Relaxed structures from a DFT study of O3 adsorbed on Ru(0001) precovered with 1.9 acac per nm²

They can include metastable forms and reference structures, such as a clean host or a free molecule. Learned potentials proposed many of the starting structures, and made any amorphous part.

A slab (C15H21O9Ru100), relaxed in rev-vdW-DF2 with the first 50 atoms held:
145
Lattice="13.5531 0 0 -6.7765 11.7373 0 0 0 25" pbc="T T F"
Ru 0 1.565 6
Ru 2.711 1.565 6
Ru 5.421 1.565 6
Ru 8.132 1.565 6
Ru 10.842 1.565 6
Ru -1.355 3.912 6
Ru 1.355 3.912 6
Ru 4.066 3.912 6
Ru 6.777 3.912 6
Ru 9.487 3.912 6
Ru -2.711 6.26 6
Ru 0 6.26 6
Ru 2.711 6.26 6
Ru 5.421 6.26 6
Ru 8.132 6.26 6
Ru -4.066 8.607 6
Ru -1.355 8.607 6
Ru 1.355 8.607 6
Ru 4.066 8.607 6
Ru 6.776 8.607 6
Ru -5.421 10.955 6
Ru -2.711 10.955 6
Ru 0 10.955 6
Ru 2.711 10.955 6
Ru 5.421 10.955 6
Ru 1.355 0.782 8.138
Ru 4.066 0.782 8.138
Ru 6.777 0.782 8.138
Ru 9.487 0.782 8.138
Ru 12.198 0.782 8.138
Ru 0 3.13 8.138
Ru 2.711 3.13 8.138
Ru 5.421 3.13 8.138
Ru 8.132 3.13 8.138
Ru 10.843 3.13 8.138
Ru -1.355 5.477 8.138
Ru 1.355 5.477 8.138
Ru 4.066 5.477 8.138
Ru 6.777 5.477 8.138
Ru 9.487 5.477 8.138
Ru -2.711 7.825 8.138
Ru 0 7.825 8.138
Ru 2.711 7.825 8.138
Ru 5.421 7.825 8.138
Ru 8.132 7.825 8.138
Ru -4.066 10.172 8.138
Ru -1.355 10.172 8.138
Ru 1.355 10.172 8.138
Ru 4.066 10.172 8.138
Ru 6.777 10.172 8.138
Ru 10.843 1.558 10.247
Ru 1.351 3.918 10.248
Ru -5.415 10.957 10.247
Ru 0 1.565 10.252
Ru 2.72 1.569 10.261
Ru 5.427 1.557 10.286
Ru 8.142 1.559 10.268
Ru -1.363 3.919 10.262
Ru 4.051 3.919 10.267
Ru 6.774 3.892 10.285
Ru 9.488 3.894 10.269
Ru -2.704 6.266 10.285
Ru 0.005 6.269 10.277
Ru 2.7 6.255 10.268
Ru 5.404 6.273 10.284
Ru 8.152 6.267 10.285
Ru -4.062 8.616 10.27
Ru -1.36 8.607 10.287
Ru 1.356 8.601 10.286
Ru 4.056 8.608 10.283
Ru 6.79 8.616 10.267
Ru -2.707 10.945 10.275
Ru 5.419 10.944 10.26
Ru 0.004 10.96 10.285
Ru 2.702 10.957 10.275
Ru 1.351 0.818 12.311
Ru 4.059 0.755 12.324
Ru 12.234 0.77 12.311
Ru -0.024 3.104 12.312
Ru 5.351 3.175 12.336
Ru 9.486 5.394 12.338
Ru -1.328 5.479 12.327
Ru 6.779 5.476 12.283
Ru -0.05 7.846 12.34
Ru 5.497 7.864 12.335
Ru 1.367 10.117 12.336
Ru -1.309 10.207 12.338
Ru 4.052 10.192 12.322
Ru 9.537 0.73 12.409
Ru 6.759 0.806 12.376
Ru 2.662 3.099 12.396
Ru 10.897 3.101 12.397
Ru 1.294 5.466 12.411
Ru 4.125 5.505 12.443
Ru -2.72 7.792 12.373
Ru 2.744 7.829 12.37
Ru 8.132 7.762 12.443
Ru -4.047 10.236 12.406
Ru 6.772 10.226 12.398
Ru 8.074 3.161 12.451
O 3.237 6.604 14.048
O -4.027 8 14.048
O 7.592 1.831 14.055
O 4.606 4.197 14.075
O 8.963 4.239 14.068
O 6.753 7.983 14.073
C 8.803 1.214 14.374
C 10.105 3.502 14.377
C 3.385 3.591 14.375
C 2.094 5.881 14.38
C 6.825 9.342 14.375
C -4.096 9.351 14.377
C 9.992 2.053 14.467
C 2.199 4.434 14.476
C -5.414 9.965 14.471
H 10.825 1.581 14.995
H 4.298 1.747 15.029
H 1.366 3.967 15.008
H -2.319 5.235 15.025
H 0.961 7.611 14.995
H -2.036 9.496 15.011
H 4.77 9.455 15.024
H -5.417 10.924 14.997
H 1.109 11.116 15.047
C 8.647 0.1 15.384
C 3.528 2.459 15.369
C 11.015 4.206 15.353
C 1.203 6.6 15.362
C -3.04 9.777 15.37
C 5.768 9.775 15.367
H 2.576 1.925 15.493
H -1.59 3.666 15.478
H 0.266 6.057 15.539
H -3.067 10.863 15.531
H 5.771 10.867 15.491
H 2.819 11.302 15.529
H 3.842 2.864 16.348
H 10.525 4.277 16.34
H 1.73 6.701 16.328
H -3.202 9.258 16.33
H 5.963 9.3 16.345
H 8.322 0.521 16.352
O -1.646 7.143 16.898
O -0.723 5.317 17.775
O -1.161 6.535 17.953
